Relaxed structures from a DFT study of Co on Mo's site in free-standing monolayer 2H-MoTe2

They can include metastable forms and reference structures, such as a clean host or a free molecule. Learned potentials proposed many of the starting structures, and made any amorphous part.

A slab (CoMo35Te72, charge +2, net moment 1 μB), relaxed in HSE06:
108
Lattice="21.0747 0 0 -10.5374 18.2512 0 0 0 20" pbc="T T F"
Te 7.05 2.027 8.217
Te 10.546 2.032 8.201
Te 14.05 2.023 8.206
Te 17.567 2.018 8.209
Te 3.561 2.057 8.185
Te -1.746 5.093 8.161
Te 1.766 5.111 8.157
Te 5.28 5.089 8.219
Te 8.791 5.072 8.208
Te 12.301 5.068 8.216
Te 15.814 5.064 8.218
Te -3.52 8.107 8.219
Te -0.001 8.106 8.233
Te 3.52 8.12 8.206
Te 7.033 8.112 8.204
Te 10.542 8.108 8.211
Te 14.048 8.106 8.197
Te 5.262 11.142 8.21
Te 8.774 11.141 8.211
Te 12.298 11.147 8.221
Te -5.276 11.15 8.212
Te -1.763 11.154 8.203
Te 1.748 11.153 8.21
Te -7.027 14.202 8.178
Te -3.53 14.202 8.234
Te -0.009 14.191 8.207
Te 3.5 14.186 8.218
Te 6.99 14.166 8.187
Te 10.529 14.166 8.188
Te -5.248 17.234 8.162
Te -1.752 17.241 8.208
Te 1.748 17.237 8.218
Te 5.224 17.213 8.175
Te 8.742 17.208 8.284
Te 0.039 2.01 8.367
Te -8.834 17.305 8.359
Mo 10.532 0.016 10.001
Mo 3.649 0.05 9.999
Mo 8.803 3.044 10.001
Mo 12.301 3.028 10.001
Mo 15.803 3.026 10
Mo -1.806 3.144 10
Mo 5.292 3.05 10
Mo 1.894 3.168 9.999
Mo 0.002 6.032 10
Mo -3.476 6.058 10
Mo 3.493 6.094 10
Mo 7.039 6.095 10.001
Mo 10.542 6.083 10.001
Mo 14.063 6.092 10.001
Mo -1.769 9.134 10.001
Mo 1.771 9.127 10.001
Mo 5.278 9.118 10.001
Mo 8.783 9.122 10.001
Mo 12.304 9.113 10.001
Mo 15.785 9.116 10.001
Mo -7.022 12.195 10
Mo -3.519 12.152 10.001
Mo -0.012 12.165 10.001
Mo 3.508 12.157 10.001
Mo 7.014 12.161 10.001
Mo 10.527 12.164 10.001
Mo 8.751 15.108 10
Mo 12.292 15.121 10
Mo -5.321 15.248 10
Mo -1.751 15.221 10.001
Mo 1.743 15.204 10.001
Mo 5.268 15.217 10.001
Mo -3.521 18.234 10
Mo 3.527 18.247 10.001
Mo 6.929 18.213 10
Co 10.379 18.196 9.999
Te 0.039 2.009 11.632
Te -8.835 17.306 11.639
Te 8.742 17.209 11.716
Te 7.05 2.027 11.784
Te 10.546 2.032 11.801
Te 14.05 2.023 11.795
Te 17.567 2.018 11.791
Te 3.56 2.056 11.814
Te -1.745 5.092 11.839
Te 1.766 5.11 11.843
Te 5.28 5.088 11.782
Te 8.791 5.072 11.794
Te 12.302 5.068 11.786
Te 15.814 5.064 11.783
Te -3.52 8.106 11.783
Te -0.001 8.106 11.769
Te 3.52 8.119 11.795
Te 7.033 8.112 11.798
Te 10.542 8.108 11.791
Te 14.049 8.106 11.804
Te 5.262 11.142 11.793
Te 8.775 11.142 11.791
Te 12.298 11.148 11.781
Te -5.277 11.151 11.789
Te -1.764 11.154 11.799
Te 1.747 11.152 11.793
Te -7.027 14.203 11.822
Te -3.53 14.203 11.766
Te -0.01 14.192 11.795
Te 3.5 14.187 11.785
Te 6.99 14.166 11.814
Te 10.529 14.167 11.812
Te -5.249 17.234 11.838
Te -1.753 17.241 11.793
Te 1.748 17.238 11.784
Te 5.225 17.213 11.826

A slab (CoMo35Te72, charge +1), relaxed in HSE06:
108
Lattice="21.0747 0 0 -10.5374 18.2512 0 0 0 20" pbc="T T F"
Te 7.057 2.029 8.226
Te 10.55 2.031 8.21
Te 14.046 2.024 8.202
Te 17.556 2.017 8.19
Te 3.593 2.075 8.157
Te -1.736 5.033 8.188
Te 1.775 5.063 8.184
Te 5.286 5.098 8.226
Te 8.796 5.078 8.203
Te 12.302 5.072 8.214
Te 15.816 5.058 8.227
Te -3.513 8.097 8.217
Te 0.001 8.083 8.237
Te 3.515 8.116 8.2
Te 7.034 8.121 8.21
Te 10.544 8.117 8.213
Te 14.051 8.112 8.201
Te -1.766 11.147 8.203
Te 1.745 11.147 8.213
Te 5.259 11.146 8.214
Te -5.281 11.159 8.217
Te 8.776 11.152 8.201
Te 12.289 11.168 8.227
Te -7.046 14.231 8.186
Te -3.537 14.21 8.236
Te -0.011 14.189 8.212
Te 3.496 14.186 8.207
Te 6.998 14.174 8.209
Te 10.525 14.196 8.19
Te -1.751 17.237 8.2
Te 1.745 17.232 8.214
Te 5.236 17.225 8.208
Te 8.748 17.219 8.245
Te -5.266 17.257 8.183
Te 0.064 1.877 8.395
Te -8.88 17.368 8.394
Mo 10.531 0 10
Mo 14.04 0.006 10
Mo 3.63 0.133 10
Mo 12.31 3.039 10
Mo 15.806 3.006 10
Mo 19.268 3.037 10.001
Mo 1.931 3.078 10
Mo 5.292 3.055 10
Mo 8.811 3.059 10
Mo 0.004 6.011 10
Mo -3.473 6.055 10
Mo 3.496 6.108 10
Mo 7.055 6.101 10
Mo 10.543 6.087 10
Mo 14.056 6.093 10
Mo -1.767 9.126 10
Mo 1.773 9.12 10
Mo 5.266 9.12 10
Mo 8.787 9.142 10
Mo 12.305 9.126 9.999
Mo 15.792 9.118 9.999
Mo -7.029 12.216 9.999
Mo -3.518 12.157 9.999
Mo -0.016 12.158 10
Mo 3.503 12.167 10
Mo 7.025 12.156 10
Mo 10.506 12.186 10
Mo -5.33 15.249 9.999
Mo -1.752 15.226 9.999
Mo 1.751 15.201 10
Mo 5.25 15.199 10.001
Mo 8.76 15.195 10
Mo 12.265 15.167 10
Co 10.278 18.101 10
Mo -3.5 18.225 9.999
Mo 7.001 18.24 10.001
Te 0.064 1.876 11.606
Te -8.88 17.367 11.606
Te 7.058 2.028 11.774
Te 10.549 2.031 11.79
Te 14.046 2.024 11.799
Te 17.555 2.017 11.811
Te 3.593 2.074 11.843
Te -1.737 5.034 11.813
Te 1.775 5.063 11.817
Te 5.286 5.098 11.774
Te 8.796 5.078 11.796
Te 12.302 5.073 11.786
Te 15.816 5.059 11.773
Te -3.513 8.097 11.782
Te 0.001 8.083 11.763
Te 3.515 8.117 11.8
Te 7.034 8.121 11.79
Te 10.544 8.118 11.786
Te 14.051 8.112 11.798
Te -1.767 11.148 11.795
Te 1.745 11.147 11.787
Te 5.259 11.146 11.787
Te -5.281 11.16 11.781
Te 8.776 11.152 11.798
Te 12.289 11.168 11.772
Te -7.046 14.23 11.812
Te -3.537 14.21 11.762
Te -0.012 14.189 11.787
Te 3.496 14.186 11.794
Te 6.998 14.174 11.792
Te 10.525 14.195 11.809
Te -1.751 17.237 11.799
Te 1.745 17.232 11.786
Te 5.236 17.225 11.793
Te 8.749 17.219 11.755
Te -5.266 17.256 11.816

A slab (CoMo35Te72, charge +1, net moment 4 μB), relaxed in HSE06:
108
Lattice="21.0747 0 0 -10.5374 18.2512 0 0 0 20" pbc="T T F"
Te 3.53 2.035 8.224
Te 7.037 2.022 8.216
Te 10.54 2.032 8.202
Te 14.043 2.022 8.218
Te 17.551 2.035 8.214
Te -1.756 5.12 8.161
Te 1.757 5.12 8.153
Te 5.269 5.082 8.217
Te 8.782 5.07 8.216
Te 12.295 5.07 8.214
Te 15.809 5.079 8.219
Te -3.518 8.122 8.209
Te 0 8.116 8.231
Te 3.518 8.12 8.213
Te 7.029 8.11 8.201
Te 10.539 8.112 8.216
Te 14.048 8.108 8.202
Te -5.263 11.144 8.212
Te 5.264 11.145 8.212
Te 8.771 11.149 8.217
Te 12.306 11.148 8.215
Te -1.752 11.156 8.205
Te 1.752 11.156 8.203
Te -6.979 14.17 8.153
Te -3.509 14.194 8.23
Te 0 14.191 8.205
Te 3.508 14.194 8.231
Te 6.981 14.17 8.151
Te 10.541 14.179 8.224
Te -5.223 17.212 8.154
Te -1.745 17.239 8.212
Te 1.745 17.238 8.209
Te 5.225 17.213 8.161
Te -8.766 17.23 8.337
Te 0 2.035 8.354
Te 8.775 17.235 8.354
Mo 10.539 0.014 10
Mo 8.792 3.034 10
Mo 12.286 3.037 10.001
Mo 15.796 3.048 10.001
Mo 5.291 3.052 10
Mo -1.833 3.184 10.001
Mo 1.837 3.197 10.001
Mo -3.489 6.097 10.001
Mo 0.004 6.054 10.001
Mo 3.486 6.089 10
Mo 7.024 6.096 10
Mo 10.54 6.083 10
Mo 14.051 6.093 10.001
Mo -1.77 9.139 10
Mo 1.767 9.14 10
Mo 5.282 9.118 10
Mo 8.77 9.122 10
Mo 12.307 9.122 10
Mo 15.796 9.118 10
Mo 10.54 12.145 10
Mo -7.006 12.187 10
Mo -3.508 12.152 10
Mo 0.001 12.168 10
Mo 3.506 12.151 10
Mo 7.007 12.188 10
Mo -8.677 15.075 10
Mo 8.686 15.062 10
Mo -5.297 15.226 10
Mo -1.74 15.214 10
Mo 1.738 15.215 10
Mo 5.296 15.221 10
Co -10.511 18.235 10.001
Mo -6.855 18.232 10.001
Mo -3.519 18.226 10
Mo 3.513 18.225 10
Mo 6.862 18.247 10.001
Te 0 2.035 11.648
Te 8.774 17.234 11.647
Te -8.766 17.23 11.665
Te 3.531 2.035 11.777
Te 7.037 2.022 11.785
Te 10.54 2.032 11.799
Te 14.043 2.021 11.783
Te 17.551 2.035 11.788
Te -1.756 5.12 11.84
Te 1.757 5.12 11.849
Te 5.269 5.082 11.784
Te 8.782 5.07 11.785
Te 12.295 5.07 11.787
Te 15.809 5.08 11.783
Te -3.518 8.122 11.792
Te 0 8.117 11.77
Te 3.518 8.12 11.788
Te 7.029 8.11 11.8
Te 10.539 8.112 11.785
Te 14.048 8.109 11.799
Te -5.264 11.144 11.789
Te 5.264 11.145 11.788
Te 8.771 11.149 11.783
Te 12.306 11.148 11.785
Te -1.752 11.156 11.796
Te 1.752 11.156 11.797
Te -6.979 14.17 11.847
Te -3.509 14.194 11.77
Te 0 14.191 11.796
Te 3.508 14.194 11.769
Te 6.981 14.171 11.849
Te 10.54 14.179 11.776
Te -5.223 17.212 11.847
Te -1.745 17.239 11.789
Te 1.745 17.237 11.791
Te 5.225 17.213 11.84

A slab (CoMo35Te72, charge +1), relaxed in HSE06:
108
Lattice="21.0747 0 0 -10.5374 18.2512 0 0 0 20" pbc="T T F"
Te 3.53 2.031 8.209
Te 7.032 2.025 8.215
Te 10.535 2.031 8.204
Te 14.036 2.022 8.219
Te 17.536 2.039 8.199
Te -1.757 5.104 8.16
Te 1.754 5.105 8.16
Te 5.265 5.08 8.219
Te 8.779 5.071 8.213
Te 12.291 5.071 8.212
Te 15.805 5.082 8.219
Te -3.518 8.117 8.209
Te -0.001 8.107 8.233
Te 3.516 8.118 8.21
Te 7.026 8.111 8.203
Te 10.535 8.112 8.213
Te 14.045 8.111 8.204
Te -5.265 11.144 8.211
Te 5.264 11.146 8.21
Te 12.298 11.148 8.215
Te -1.753 11.153 8.206
Te 1.753 11.153 8.204
Te 8.771 11.151 8.219
Te -6.992 14.173 8.18
Te -3.506 14.19 8.222
Te 0 14.19 8.206
Te 3.512 14.195 8.231
Te 6.993 14.179 8.166
Te 10.539 14.18 8.207
Te -5.229 17.216 8.176
Te -1.747 17.236 8.211
Te 1.745 17.236 8.209
Te 5.23 17.218 8.162
Te -8.747 17.223 8.292
Te -0.007 1.983 8.379
Te 8.794 17.261 8.36
Mo 3.635 -0.002 10
Mo 10.537 0.01 10
Mo 17.402 0.022 10
Mo 5.277 3.046 10
Mo 8.786 3.038 10
Mo 12.281 3.039 10
Mo 15.794 3.047 10
Mo 1.838 3.167 10
Mo 19.215 3.166 10
Mo -0.002 6.04 10
Mo -3.488 6.091 10
Mo 3.486 6.091 10
Mo 7.023 6.094 10
Mo 10.536 6.084 10
Mo 14.046 6.094 10
Mo -1.771 9.133 10
Mo 1.768 9.135 10
Mo 5.277 9.12 10
Mo 8.773 9.121 10
Mo 12.297 9.123 10
Mo 15.797 9.118 10
Mo -7.013 12.172 10
Mo -3.509 12.155 10
Mo 0.001 12.164 10
Mo 3.508 12.151 10
Mo 7.005 12.183 10
Mo 10.538 12.161 10
Mo 8.718 15.088 10
Mo 12.347 15.113 10
Mo -5.279 15.216 10
Mo -1.745 15.21 10
Mo 1.741 15.215 10
Mo 5.296 15.229 10
Co -10.446 18.164 10
Mo -3.511 18.235 10
Mo 3.512 18.226 10
Te -0.007 1.983 11.621
Te 8.795 17.261 11.639
Te -8.747 17.223 11.708
Te 3.53 2.031 11.791
Te 7.032 2.025 11.785
Te 10.535 2.031 11.796
Te 14.036 2.022 11.781
Te 17.536 2.039 11.801
Te -1.757 5.104 11.84
Te 1.754 5.105 11.84
Te 5.265 5.08 11.781
Te 8.779 5.071 11.787
Te 12.291 5.071 11.788
Te 15.805 5.082 11.781
Te -3.518 8.117 11.791
Te -0.001 8.107 11.767
Te 3.516 8.118 11.79
Te 7.026 8.111 11.797
Te 10.535 8.112 11.787
Te 14.045 8.111 11.796
Te -5.265 11.144 11.789
Te 5.264 11.146 11.79
Te 12.298 11.148 11.785
Te -1.753 11.153 11.794
Te 1.753 11.153 11.796
Te 8.771 11.151 11.781
Te -6.992 14.173 11.82
Te -3.506 14.19 11.778
Te 0 14.19 11.794
Te 3.512 14.195 11.769
Te 6.992 14.179 11.834
Te 10.539 14.18 11.793
Te -5.229 17.216 11.824
Te -1.747 17.236 11.789
Te 1.745 17.236 11.791
Te 5.23 17.218 11.838

A slab (CoMo35Te72, net moment 3 μB), relaxed in HSE06:
108
Lattice="21.0747 0 0 -10.5374 18.2512 0 0 0 20" pbc="T T F"
Te -1.753 5.148 8.127
Te 5.202 17.194 8.125
Te 3.527 2.034 8.206
Te 7.031 2.026 8.217
Te 10.536 2.03 8.205
Te 14.049 2.014 8.217
Te 1.749 5.107 8.182
Te 5.262 5.078 8.223
Te 8.781 5.071 8.213
Te 12.299 5.066 8.221
Te 15.815 5.078 8.216
Te -3.52 8.125 8.218
Te 0.002 8.128 8.227
Te 3.515 8.123 8.208
Te 7.026 8.112 8.207
Te 10.535 8.113 8.216
Te 14.047 8.111 8.204
Te 5.262 11.147 8.212
Te 12.296 11.15 8.216
Te -5.265 11.15 8.212
Te -1.755 11.159 8.205
Te 1.749 11.158 8.204
Te 8.771 11.158 8.219
Te -6.986 14.171 8.181
Te -3.501 14.19 8.217
Te -0.004 14.191 8.206
Te 3.5 14.187 8.228
Te 6.981 14.18 8.166
Te 10.546 14.191 8.219
Te -5.235 17.221 8.192
Te -1.75 17.236 8.208
Te 1.74 17.237 8.216
Te 17.579 2.023 8.267
Te -8.751 17.217 8.278
Te -0.02 1.996 8.363
Te 8.8 17.274 8.383
Mo 3.6 0.002 10
Mo 10.527 0.009 10
Mo 5.276 3.042 10
Mo 8.788 3.041 10
Mo 12.289 3.026 10
Mo 1.828 3.14 10
Mo 15.78 3.058 10
Mo -1.777 3.263 10
Mo -3.481 6.09 10
Mo -0.02 6.08 10
Mo 3.489 6.104 10
Mo 7.026 6.092 10
Mo 10.536 6.083 10
Mo 14.06 6.097 10
Mo -1.764 9.146 10
Mo 1.769 9.143 10
Mo 5.274 9.121 10
Mo 8.772 9.127 10
Mo 12.301 9.122 10
Mo 15.79 9.128 10
Mo 3.502 12.15 10
Mo -7.014 12.174 10
Mo -3.506 12.16 10
Mo -0.004 12.168 10
Mo 7.002 12.184 10
Mo 10.539 12.158 10
Mo -8.707 15.139 10
Mo 8.699 15.085 10
Mo -5.267 15.2 10
Mo -1.747 15.211 10
Mo 1.735 15.208 10
Mo 5.269 15.225 10
Co -10.374 18.181 10
Mo -3.503 18.236 10
Mo 3.521 18.217 10
Mo 6.806 18.169 10
Te -0.02 1.996 11.636
Te 8.8 17.274 11.616
Te 17.579 2.023 11.732
Te -8.751 17.217 11.721
Te 3.527 2.034 11.793
Te 7.031 2.026 11.783
Te 10.536 2.03 11.794
Te 14.049 2.014 11.783
Te 1.749 5.107 11.818
Te 5.262 5.078 11.777
Te 8.781 5.071 11.787
Te 12.299 5.066 11.779
Te 15.815 5.078 11.784
Te -3.52 8.125 11.782
Te 0.002 8.128 11.773
Te 3.515 8.122 11.791
Te 7.026 8.111 11.793
Te 10.535 8.113 11.784
Te 14.047 8.112 11.796
Te 5.262 11.146 11.788
Te -5.265 11.15 11.788
Te -1.755 11.159 11.795
Te 1.749 11.158 11.795
Te 8.771 11.158 11.781
Te 12.296 11.15 11.784
Te -6.986 14.171 11.818
Te -3.501 14.19 11.782
Te -0.004 14.191 11.794
Te 3.5 14.187 11.772
Te 6.981 14.18 11.834
Te 10.546 14.191 11.78
Te -5.235 17.221 11.808
Te -1.75 17.236 11.791
Te 1.74 17.237 11.784
Te -1.753 5.148 11.872
Te 5.202 17.194 11.875

A slab (CoMo35Te72, net moment 1 μB), relaxed in HSE06:
108
Lattice="21.0747 0 0 -10.5374 18.2512 0 0 0 20" pbc="T T F"
Te 6.986 14.178 8.147
Te 5.228 17.206 8.149
Te 3.514 2.035 8.204
Te 7.025 2.022 8.217
Te 10.534 2.027 8.207
Te 14.046 2.013 8.226
Te 17.547 2.048 8.221
Te -1.762 5.137 8.161
Te 1.751 5.098 8.191
Te 5.265 5.073 8.22
Te 8.781 5.067 8.214
Te 12.296 5.066 8.216
Te 15.808 5.085 8.218
Te -3.517 8.13 8.209
Te 0.002 8.125 8.223
Te 3.514 8.118 8.212
Te 7.026 8.107 8.206
Te 10.536 8.111 8.217
Te 14.048 8.112 8.205
Te -5.259 11.145 8.211
Te 5.265 11.146 8.215
Te 12.301 11.149 8.217
Te -1.749 11.158 8.207
Te 1.754 11.157 8.204
Te 8.77 11.153 8.218
Te -6.968 14.157 8.163
Te -3.5 14.19 8.221
Te 0 14.191 8.206
Te 3.51 14.195 8.236
Te 10.55 14.189 8.227
Te -5.239 17.217 8.188
Te -1.749 17.235 8.21
Te 1.742 17.234 8.208
Te -0.028 2.014 8.334
Te -8.754 17.19 8.296
Te 8.846 17.283 8.414
Co 0.187 0.022 10
Mo 3.612 0.009 10
Mo 10.533 0.005 10
Mo 17.369 -0.002 10
Mo 5.266 3.038 10
Mo 8.782 3.036 10
Mo 12.281 3.033 10
Mo 1.799 3.111 10
Mo 15.79 3.061 10
Mo -1.818 3.199 10
Mo -3.495 6.114 10
Mo -0.004 6.083 10
Mo 3.497 6.094 10
Mo 7.026 6.087 10
Mo 10.536 6.081 10
Mo 14.049 6.097 10
Mo -1.763 9.142 10
Mo 1.765 9.142 10
Mo 5.276 9.116 10
Mo 8.77 9.123 10
Mo 12.302 9.123 10
Mo 15.798 9.126 10
Mo 3.505 12.149 10
Mo 10.536 12.15 10
Mo -7.003 12.175 10
Mo -3.503 12.158 10
Mo 0.003 12.169 10
Mo 7.008 12.19 10
Mo -8.672 15.091 10
Mo 8.68 15.067 10
Mo -5.276 15.197 10
Mo -1.744 15.21 10
Mo 1.734 15.215 10
Mo 5.302 15.217 10
Mo -3.509 18.234 10
Mo 3.51 18.205 10
Te 8.846 17.283 11.586
Te -0.028 2.013 11.665
Te -8.754 17.19 11.703
Te 3.514 2.035 11.796
Te 7.025 2.022 11.783
Te 10.534 2.027 11.793
Te 14.046 2.013 11.774
Te 17.547 2.049 11.778
Te -1.762 5.136 11.839
Te 1.751 5.098 11.809
Te 5.265 5.073 11.78
Te 8.781 5.067 11.786
Te 12.296 5.066 11.784
Te 15.808 5.085 11.782
Te -3.517 8.13 11.791
Te 0.002 8.125 11.777
Te 3.514 8.118 11.788
Te 7.026 8.107 11.794
Te 10.536 8.111 11.783
Te 14.048 8.112 11.795
Te -5.259 11.145 11.789
Te 5.265 11.146 11.785
Te 12.301 11.149 11.782
Te -1.749 11.158 11.793
Te 1.754 11.157 11.796
Te 8.77 11.153 11.782
Te -6.968 14.157 11.837
Te -3.5 14.19 11.779
Te 0 14.191 11.794
Te 3.51 14.195 11.765
Te 10.55 14.189 11.773
Te -5.239 17.217 11.812
Te -1.749 17.235 11.789
Te 1.742 17.234 11.792
Te 6.986 14.178 11.853
Te 5.228 17.206 11.851

A slab (CoMo35Te72, charge -1, net moment 2 μB), relaxed in r2SCAN+rVV10:
108
Lattice="21.2375 0 0 -10.6187 18.3922 0 0 0 20" pbc="T T F"
Te 7.084 2.027 8.221
Te 10.62 2.04 8.204
Te 14.154 2.034 8.211
Te 17.689 2.04 8.199
Te 3.559 2.053 8.2
Te -1.762 5.128 8.165
Te 1.767 5.147 8.156
Te 5.298 5.119 8.221
Te 8.845 5.107 8.208
Te 12.39 5.108 8.21
Te 15.938 5.11 8.219
Te -3.541 8.179 8.206
Te 0 8.173 8.226
Te 3.54 8.188 8.2
Te 7.078 8.177 8.205
Te 10.618 8.177 8.209
Te 14.158 8.176 8.202
Te -5.306 11.238 8.204
Te -1.768 11.24 8.198
Te 1.765 11.242 8.2
Te 5.301 11.237 8.203
Te 8.841 11.243 8.211
Te 12.394 11.25 8.22
Te -7.06 14.307 8.172
Te -3.538 14.303 8.225
Te 0 14.296 8.2
Te 3.531 14.299 8.213
Te 7.051 14.292 8.184
Te 10.613 14.303 8.192
Te -5.27 17.347 8.154
Te -1.755 17.361 8.199
Te 1.76 17.362 8.203
Te 5.273 17.35 8.176
Te 8.853 17.382 8.318
Te 0.019 1.971 8.391
Te -8.896 17.434 8.391
Mo 3.717 0.016 10
Mo 17.582 -0.001 10
Mo 5.314 3.066 10
Mo 8.859 3.062 10
Mo 12.386 3.06 10
Mo 15.924 3.055 10
Mo 1.873 3.2 10
Mo 19.384 3.165 10
Mo -3.507 6.14 10
Mo 0 6.101 10
Mo 7.081 6.141 10
Mo 10.617 6.131 10
Mo 14.159 6.139 10
Mo 3.503 6.161 10
Mo -1.781 9.209 10
Mo 1.782 9.211 10
Mo 5.307 9.201 10
Mo 8.844 9.199 10
Mo 12.395 9.195 10
Mo 15.924 9.196 10
Mo -3.532 12.244 10
Mo -7.055 12.284 10
Mo -0.003 12.258 10
Mo 3.531 12.252 10
Mo 7.056 12.266 10
Mo 10.608 12.271 10
Mo 8.81 15.238 10
Mo 12.42 15.214 10
Mo -5.326 15.344 10
Mo -1.749 15.328 10
Mo 1.757 15.321 10
Mo 5.306 15.33 10
Mo -3.526 18.342 10
Co 10.506 18.321 10.002
Mo 0.001 18.387 10
Mo 3.529 18.367 10
Te 0.019 1.972 11.61
Te -8.895 17.433 11.61
Te 8.852 17.381 11.683
Te 7.084 2.027 11.779
Te 10.62 2.04 11.795
Te 14.154 2.034 11.789
Te 17.689 2.04 11.801
Te 3.56 2.053 11.8
Te -1.762 5.128 11.835
Te 1.767 5.147 11.844
Te 5.298 5.119 11.779
Te 8.845 5.107 11.792
Te 12.39 5.108 11.79
Te 15.938 5.11 11.78
Te -3.541 8.179 11.794
Te 0 8.173 11.773
Te 3.54 8.188 11.799
Te 7.078 8.177 11.795
Te 10.618 8.177 11.79
Te 14.158 8.176 11.798
Te -5.306 11.238 11.795
Te -1.767 11.24 11.801
Te 1.764 11.241 11.799
Te 5.301 11.237 11.797
Te 8.841 11.243 11.789
Te 12.394 11.25 11.78
Te -7.06 14.307 11.828
Te -3.538 14.303 11.775
Te 0 14.296 11.799
Te 3.531 14.299 11.786
Te 7.051 14.292 11.816
Te 10.612 14.302 11.808
Te -5.269 17.346 11.846
Te -1.755 17.361 11.801
Te 1.76 17.362 11.796
Te 5.273 17.35 11.824

A slab (CoMo35Te72, charge -1), relaxed in r2SCAN+rVV10:
108
Lattice="21.2375 0 0 -10.6187 18.3922 0 0 0 20" pbc="T T F"
Te 7.09 2.04 8.222
Te 10.617 2.047 8.205
Te 14.144 2.041 8.222
Te 3.587 2.064 8.167
Te 17.647 2.065 8.167
Te -1.768 5.084 8.179
Te 1.765 5.084 8.179
Te 5.305 5.13 8.22
Te 8.848 5.119 8.206
Te 12.386 5.119 8.206
Te 15.929 5.13 8.219
Te -0.002 8.144 8.232
Te -3.538 8.176 8.202
Te 3.535 8.176 8.202
Te 7.079 8.189 8.205
Te 10.617 8.192 8.211
Te 14.156 8.189 8.205
Te -5.305 11.242 8.207
Te -1.766 11.233 8.201
Te 1.763 11.233 8.201
Te 5.302 11.242 8.207
Te 8.845 11.264 8.213
Te 12.39 11.264 8.213
Te -7.057 14.31 8.181
Te -3.535 14.305 8.22
Te -0.002 14.294 8.201
Te 3.532 14.305 8.221
Te 7.055 14.31 8.181
Te 10.618 14.34 8.207
Te -5.265 17.362 8.17
Te -1.755 17.364 8.198
Te 1.751 17.364 8.198
Te 5.261 17.362 8.169
Te -8.821 17.421 8.332
Te 8.816 17.422 8.332
Te -0.002 1.805 8.455
Mo 3.719 0.086 10
Mo 17.513 0.086 10
Mo 1.894 3.094 10
Mo 5.31 3.077 10
Mo 8.86 3.076 10
Mo 12.374 3.076 10
Mo 15.923 3.078 10
Mo 19.339 3.094 10
Mo -3.509 6.146 10
Mo -0.002 6.062 10
Mo 3.505 6.146 10
Mo 10.617 6.143 10
Mo 7.086 6.152 10
Mo 14.148 6.152 10
Mo -5.307 9.199 10
Mo -1.782 9.199 10
Mo 1.779 9.199 10
Mo 5.304 9.199 10
Mo 8.843 9.216 10
Mo 12.391 9.215 10
Mo -7.062 12.284 10
Mo -3.531 12.251 10
Mo -0.002 12.254 10
Mo 3.528 12.251 10
Mo 7.06 12.284 10
Mo 10.618 12.292 10
Mo -8.794 15.286 10
Mo -5.319 15.342 10
Mo -1.753 15.329 10
Mo 1.749 15.329 10
Mo 5.315 15.343 10
Mo 8.793 15.286 10
Co 10.617 18.063 10
Mo -3.518 18.356 10
Mo -0.002 18.39 10
Mo 3.515 18.356 10
Te -0.002 1.805 11.545
Te -8.821 17.421 11.668
Te 8.816 17.422 11.668
Te 7.09 2.04 11.778
Te 10.617 2.047 11.795
Te 14.144 2.04 11.778
Te 3.587 2.064 11.833
Te 17.647 2.064 11.833
Te -1.768 5.084 11.821
Te 1.765 5.084 11.821
Te 5.305 5.13 11.78
Te 8.848 5.119 11.794
Te 12.386 5.119 11.794
Te 15.929 5.13 11.781
Te -0.002 8.144 11.768
Te -3.538 8.176 11.799
Te 3.535 8.176 11.798
Te 7.079 8.189 11.795
Te 10.617 8.192 11.789
Te 14.156 8.189 11.795
Te -5.304 11.242 11.793
Te -1.766 11.233 11.799
Te 1.763 11.233 11.799
Te 5.302 11.242 11.793
Te 8.845 11.264 11.786
Te 12.39 11.264 11.787
Te -7.057 14.31 11.819
Te -3.535 14.305 11.78
Te -0.002 14.294 11.798
Te 3.531 14.305 11.779
Te 7.055 14.311 11.818
Te 10.618 14.34 11.793
Te -5.265 17.362 11.83
Te -1.755 17.364 11.802
Te 1.751 17.364 11.802
Te 5.261 17.362 11.831
